Relaxed surfaces of Ga3Ba8 (P-1)

Miller indices refer to the conventional cell with roughly a = 10.1 Å, b = 10.2 Å, c = 10.3 Å, alpha = 99.0°, beta = 101.1°, gamma = 119.6°. A slab's termination, or an adsorbate's site, needn't be the most stable one. Unless it was free, the lattice is the bulk crystal's, which may come from another functional.

A (001) slab (32 Ba and 12 Ga atoms), relaxed in PBEsol with the first 22 atoms held:
44
Lattice="10.1688 0 0 5.067 8.8743 0 0 0 34.8499" pbc="T T F"
Ba 6.947 6.667 13.49
Ba 11.916 8.65 13.489
Ba 11.319 3.38 13.608
Ga 4.958 3.322 14.374
Ga 10.046 0.303 14.612
Ga 10.032 6.158 14.85
Ba 3.671 6.101 15.615
Ba 3.073 0.83 15.735
Ba 8.043 2.814 15.734
Ba 7.768 6.247 17.368
Ba 11.075 8.055 17.482
Ba 11.24 3.898 17.804
Ba 9.924 0.089 18.005
Ba 5.045 3.325 18.02
Ga 3.226 0.404 19.403
Ga 8.273 3.501 19.443
Ga 13.414 6.182 19.362
Ba 6.696 0.719 20.801
Ba 6.473 6.358 20.786
Ba 10.447 5.785 21.001
Ba 10.612 1.628 21.324
Ba 3.75 3.435 21.438
Ba 13.183 7.333 8.032
Ba 9.338 2.986 8.084
Ba 7.605 8.493 8.093
Ba 4.981 3.288 8.575
Ga 6.635 0.58 10.006
Ga 11.97 3.192 9.995
Ga 6.527 6.061 9.981
Ba 10.055 6.23 10.713
Ba 10.063 0.351 11.115
Ba 3.734 5.403 11.665
Ba 3.797 1.202 11.776
Ba 7.414 3.326 11.826
Ba 8.609 8.852 22.819
Ba 13.59 6.757 23.416
Ba 7.744 3.667 23.527
Ga 11.523 3.691 23.765
Ga 6.576 0.539 24.13
Ga 6.646 6.767 24.216
Ba 10.036 0.954 25.303
Ba 10.225 6.431 25.449
Ba 4.068 2.616 25.564
Ba 6.154 6.15 27.222

A (100) slab (32 Ba and 12 Ga atoms), relaxed in PBEsol with the first 22 atoms held:
44
Lattice="10.219 0 0 -1.5459 10.0754 0 0 0 32.5311" pbc="T T F"
Ba 1.531 7.751 12.123
Ga 6.79 0.942 12.401
Ba 0.285 4.209 12.679
Ba 3.487 1.767 13.11
Ba 6.544 4.169 13.45
Ga 3.347 5.457 13.879
Ba 8.221 7.377 14.319
Ba 4.057 9.028 14.892
Ba 8.833 1.233 15.139
Ga 0.167 9.89 15.1
Ba 1.212 6.874 16.233
Ba 1.758 3.259 16.298
Ga 8.538 4.615 16.6
Ba 5.099 5.971 16.902
Ba 5.646 2.356 16.967
Ba 8.244 7.997 18.06
Ga 5.145 9.415 18.1
Ba 2.801 0.202 18.308
Ba 8.855 1.853 18.881
Ga 3.511 3.773 19.321
Ba 0.314 5.061 19.75
Ba 3.371 7.463 20.089
Ba 6.283 6.647 8.011
Ba 0.988 4.765 8.287
Ba -0.094 8.722 8.612
Ga 3.061 7.214 9.155
Ba 4.928 0.468 9.435
Ba 8.125 2.967 9.936
Ga 1.725 1.947 9.982
Ba 4.014 4.336 10.425
Ga 8.561 6.354 10.794
Ba 5.456 7.711 11.598
Ba 9.967 0.05 11.722
Ba 6.56 5.178 20.431
Ba 5.432 1.591 20.953
Ga 0.116 8.256 21.01
Ba 1.407 1.384 21.943
Ba 6.934 9.238 21.87
Ga 8.582 2.929 21.986
Ba 2.834 4.691 22.825
Ga 5.428 6.506 23.205
Ba 9.006 6.163 23.346
Ba 2.633 8.651 23.702
Ba 6.358 3.343 24.434
